Relaxed structures from a DFT study of CH2 adsorbed on Mo/N-terminated β-Mo2N(001)

They can include metastable forms and reference structures, such as a clean host or a free molecule. Learned potentials proposed many of the starting structures, and made any amorphous part.

A slab (CH2Mo72N36), relaxed in rev-vdW-DF2 with the first 72 atoms held:
111
Lattice="12.0037 0 0 -3.0009 9.0027 0 0 0 25" pbc="T T F"
Mo 1.511 1.5 6
Mo 7.512 1.5 6
Mo -1.49 4.501 6
Mo 4.511 4.501 6
Mo 1.51 7.502 6
Mo 7.512 7.502 6
N 0.01 0 6.094
N 6.012 0 6.094
N 3.011 3.001 6.094
N 9.013 3.001 6.094
N 0.01 6.002 6.094
N 6.012 6.002 6.094
Mo 4.511 1.5 6.188
Mo 10.513 1.5 6.188
Mo 1.511 4.501 6.188
Mo 7.512 4.501 6.188
Mo -1.49 7.502 6.188
Mo 4.511 7.502 6.188
Mo 3.011 0 7.997
Mo 9.013 0 7.997
Mo 0.01 3.001 7.997
Mo 6.012 3.001 7.997
Mo 3.011 6.002 7.997
Mo 9.013 6.002 7.997
N 1.511 1.5 8.091
N 7.512 1.5 8.091
N -1.49 4.501 8.091
N 4.511 4.501 8.091
N 1.51 7.502 8.091
N 7.512 7.502 8.091
Mo 0.01 0 8.185
Mo 6.012 0 8.185
Mo 3.011 3.001 8.185
Mo 9.013 3.001 8.185
Mo 0.01 6.002 8.185
Mo 6.012 6.002 8.185
Mo 4.511 1.5 9.993
Mo 10.513 1.5 9.993
Mo 1.511 4.501 9.993
Mo 7.512 4.501 9.993
Mo -1.49 7.502 9.993
Mo 4.511 7.502 9.993
N 3.011 0 10.088
N 9.013 0 10.088
N 0.01 3.001 10.088
N 6.012 3.001 10.088
N 3.011 6.002 10.088
N 9.013 6.002 10.088
Mo 1.511 1.5 10.182
Mo 7.512 1.5 10.182
Mo -1.49 4.501 10.182
Mo 4.511 4.501 10.182
Mo 1.51 7.502 10.182
Mo 7.512 7.502 10.182
Mo 0.01 0 11.99
Mo 6.012 0 11.99
Mo 3.011 3.001 11.99
Mo 9.013 3.001 11.99
Mo 0.01 6.002 11.99
Mo 6.012 6.002 11.99
N 4.511 1.5 12.084
N 10.513 1.5 12.084
N 1.511 4.501 12.084
N 7.512 4.501 12.084
N -1.49 7.502 12.084
N 4.511 7.502 12.084
Mo 3.011 0 12.178
Mo 9.013 0 12.178
Mo 0.01 3.001 12.178
Mo 6.012 3.001 12.178
Mo 3.011 6.002 12.178
Mo 9.013 6.002 12.178
N 5.996 0.017 14.055
N 3.009 3.004 14.061
N 9.024 2.987 14.075
N 0.008 5.993 14.064
N 5.998 6.01 14.074
N -2.98 8.981 14.058
Mo 1.52 1.493 14.16
Mo 7.522 1.507 14.165
Mo 10.517 1.476 14.249
Mo -1.494 4.486 14.181
Mo 4.514 4.512 14.169
Mo 7.525 4.513 14.181
Mo 1.495 7.512 14.156
Mo 4.51 7.527 14.248
Mo 7.503 7.488 14.172
Mo 4.467 1.468 14.257
Mo 1.511 4.502 14.27
Mo -1.461 7.519 14.267
Mo -0.009 2.989 15.989
Mo 6.075 3.069 16.02
Mo 3.02 6.013 15.988
Mo 8.974 5.952 16.008
Mo 0.007 9.001 15.987
Mo 3.007 8.982 16.049
Mo 6.009 8.991 15.992
Mo 0.015 0.025 16.052
Mo 2.993 2.988 16.058
Mo 8.896 3.127 16.088
Mo 6.144 5.89 16.088
Mo 0.035 6.012 16.062
N 7.52 1.45 16.307
N 1.512 1.496 16.343
N -1.449 4.506 16.332
N 4.456 4.517 16.309
N 1.504 7.515 16.342
N 7.534 7.53 16.326
C 7.415 4.405 17.271
H 6.656 3.654 17.818
H 7.834 4.817 18.218

A slab (CH2Mo72N36), relaxed in rev-vdW-DF2 with the first 72 atoms held:
111
Lattice="12.0037 0 0 -3.0009 9.0027 0 0 0 25" pbc="T T F"
Mo 1.511 1.5 6
Mo 7.512 1.5 6
Mo -1.49 4.501 6
Mo 4.511 4.501 6
Mo 1.51 7.502 6
Mo 7.512 7.502 6
N 0.01 0 6.094
N 6.012 0 6.094
N 3.011 3.001 6.094
N 9.013 3.001 6.094
N 0.01 6.002 6.094
N 6.012 6.002 6.094
Mo 4.511 1.5 6.188
Mo 10.513 1.5 6.188
Mo 1.511 4.501 6.188
Mo 7.512 4.501 6.188
Mo -1.49 7.502 6.188
Mo 4.511 7.502 6.188
Mo 3.011 0 7.997
Mo 9.013 0 7.997
Mo 0.01 3.001 7.997
Mo 6.012 3.001 7.997
Mo 3.011 6.002 7.997
Mo 9.013 6.002 7.997
N 1.511 1.5 8.091
N 7.512 1.5 8.091
N -1.49 4.501 8.091
N 4.511 4.501 8.091
N 1.51 7.502 8.091
N 7.512 7.502 8.091
Mo 0.01 0 8.185
Mo 6.012 0 8.185
Mo 3.011 3.001 8.185
Mo 9.013 3.001 8.185
Mo 0.01 6.002 8.185
Mo 6.012 6.002 8.185
Mo 4.511 1.5 9.993
Mo 10.513 1.5 9.993
Mo 1.511 4.501 9.993
Mo 7.512 4.501 9.993
Mo -1.49 7.502 9.993
Mo 4.511 7.502 9.993
N 3.011 0 10.088
N 9.013 0 10.088
N 0.01 3.001 10.088
N 6.012 3.001 10.088
N 3.011 6.002 10.088
N 9.013 6.002 10.088
Mo 1.511 1.5 10.182
Mo 7.512 1.5 10.182
Mo -1.49 4.501 10.182
Mo 4.511 4.501 10.182
Mo 1.51 7.502 10.182
Mo 7.512 7.502 10.182
Mo 0.01 0 11.99
Mo 6.012 0 11.99
Mo 3.011 3.001 11.99
Mo 9.013 3.001 11.99
Mo 0.01 6.002 11.99
Mo 6.012 6.002 11.99
N 4.511 1.5 12.084
N 10.513 1.5 12.084
N 1.511 4.501 12.084
N 7.512 4.501 12.084
N -1.49 7.502 12.084
N 4.511 7.502 12.084
Mo 3.011 0 12.178
Mo 9.013 0 12.178
Mo 0.01 3.001 12.178
Mo 6.012 3.001 12.178
Mo 3.011 6.002 12.178
Mo 9.013 6.002 12.178
N -0.001 0.013 14.075
N 3.026 2.984 14.055
N 9.001 3.022 14.058
N 0.024 5.993 14.073
N 6.014 6.01 14.064
N 3.012 8.999 14.061
Mo 1.5 1.494 14.166
Mo 7.502 1.508 14.159
Mo 10.51 1.526 14.249
Mo -1.48 4.515 14.172
Mo 1.513 4.476 14.248
Mo 4.527 4.492 14.156
Mo -1.503 7.491 14.181
Mo 1.508 7.491 14.169
Mo 7.516 7.518 14.181
Mo 4.557 1.533 14.257
Mo 7.482 4.484 14.267
Mo 4.51 7.501 14.27
Mo 9.032 0.012 15.989
Mo 0.013 3.012 15.993
Mo 3.016 3.022 16.049
Mo 6.015 3.002 15.987
Mo 3.002 5.991 15.989
Mo 9.052 6.051 16.008
Mo -0.054 8.934 16.019
Mo 6.031 0.013 16.058
Mo 9.009 2.976 16.052
Mo 5.987 5.993 16.062
Mo -0.122 6.113 16.088
Mo -2.873 8.878 16.088
N 7.511 1.505 16.343
N 1.504 1.551 16.308
N 4.519 4.49 16.341
N 10.492 4.473 16.326
N 1.566 7.487 16.309
N 7.472 7.498 16.332
C -1.394 7.598 17.271
H -0.634 8.348 17.818
H -1.815 7.185 18.217

A slab (CH2Mo72N36), relaxed in rev-vdW-DF2 with the first 72 atoms held:
111
Lattice="12.0037 0 0 -3.0009 9.0027 0 0 0 25" pbc="T T F"
Mo 1.511 1.5 6
Mo 7.512 1.5 6
Mo -1.49 4.501 6
Mo 4.511 4.501 6
Mo 1.51 7.502 6
Mo 7.512 7.502 6
N 0.01 0 6.094
N 6.012 0 6.094
N 3.011 3.001 6.094
N 9.013 3.001 6.094
N 0.01 6.002 6.094
N 6.012 6.002 6.094
Mo 4.511 1.5 6.188
Mo 10.513 1.5 6.188
Mo 1.511 4.501 6.188
Mo 7.512 4.501 6.188
Mo -1.49 7.502 6.188
Mo 4.511 7.502 6.188
Mo 3.011 0 7.997
Mo 9.013 0 7.997
Mo 0.01 3.001 7.997
Mo 6.012 3.001 7.997
Mo 3.011 6.002 7.997
Mo 9.013 6.002 7.997
N 1.511 1.5 8.091
N 7.512 1.5 8.091
N -1.49 4.501 8.091
N 4.511 4.501 8.091
N 1.51 7.502 8.091
N 7.512 7.502 8.091
Mo 0.01 0 8.185
Mo 6.012 0 8.185
Mo 3.011 3.001 8.185
Mo 9.013 3.001 8.185
Mo 0.01 6.002 8.185
Mo 6.012 6.002 8.185
Mo 4.511 1.5 9.993
Mo 10.513 1.5 9.993
Mo 1.511 4.501 9.993
Mo 7.512 4.501 9.993
Mo -1.49 7.502 9.993
Mo 4.511 7.502 9.993
N 3.011 0 10.088
N 9.013 0 10.088
N 0.01 3.001 10.088
N 6.012 3.001 10.088
N 3.011 6.002 10.088
N 9.013 6.002 10.088
Mo 1.511 1.5 10.182
Mo 7.512 1.5 10.182
Mo -1.49 4.501 10.182
Mo 4.511 4.501 10.182
Mo 1.51 7.502 10.182
Mo 7.512 7.502 10.182
Mo 0.01 0 11.99
Mo 6.012 0 11.99
Mo 3.011 3.001 11.99
Mo 9.013 3.001 11.99
Mo 0.01 6.002 11.99
Mo 6.012 6.002 11.99
N 4.511 1.5 12.084
N 10.513 1.5 12.084
N 1.511 4.501 12.084
N 7.512 4.501 12.084
N -1.49 7.502 12.084
N 4.511 7.502 12.084
Mo 3.011 0 12.178
Mo 9.013 0 12.178
Mo 0.01 3.001 12.178
Mo 6.012 3.001 12.178
Mo 3.011 6.002 12.178
Mo 9.013 6.002 12.178
N 3.005 2.997 14.047
Mo 1.506 1.511 14.107
Mo 7.505 1.5 14.15
N 9.015 3.004 14.057
Mo 4.501 4.482 14.135
N 0.005 6.005 14.062
N 6.021 6.004 14.094
N 3.015 8.997 14.059
N 8.997 8.99 14.065
Mo -1.48 4.491 14.162
Mo 1.504 7.507 14.152
Mo 4.518 1.498 14.258
Mo 10.528 1.514 14.261
Mo 1.497 4.496 14.258
Mo 7.488 4.486 14.261
Mo -1.479 7.521 14.264
Mo 4.537 7.491 14.274
Mo 7.52 7.516 14.267
Mo 3.009 -0.001 15.963
Mo 8.989 0.035 15.998
Mo 0.014 2.998 15.977
Mo 3.022 3.016 16.046
Mo 6.011 2.984 15.97
Mo 9.027 2.981 16.05
Mo 2.992 6.002 15.963
Mo 8.969 5.962 15.971
Mo 0.061 0.056 16.072
Mo 5.936 5.902 16.113
Mo 0.006 6.004 16.056
Mo 3.02 8.981 16.054
N 1.544 1.525 16.291
N 7.491 1.512 16.328
N -1.476 4.485 16.32
N 1.507 7.503 16.323
N 4.479 4.482 16.351
N 7.597 7.693 16.588
C 7.364 6.672 17.571
H 8.379 6.145 17.877
H 7.011 7.045 18.545
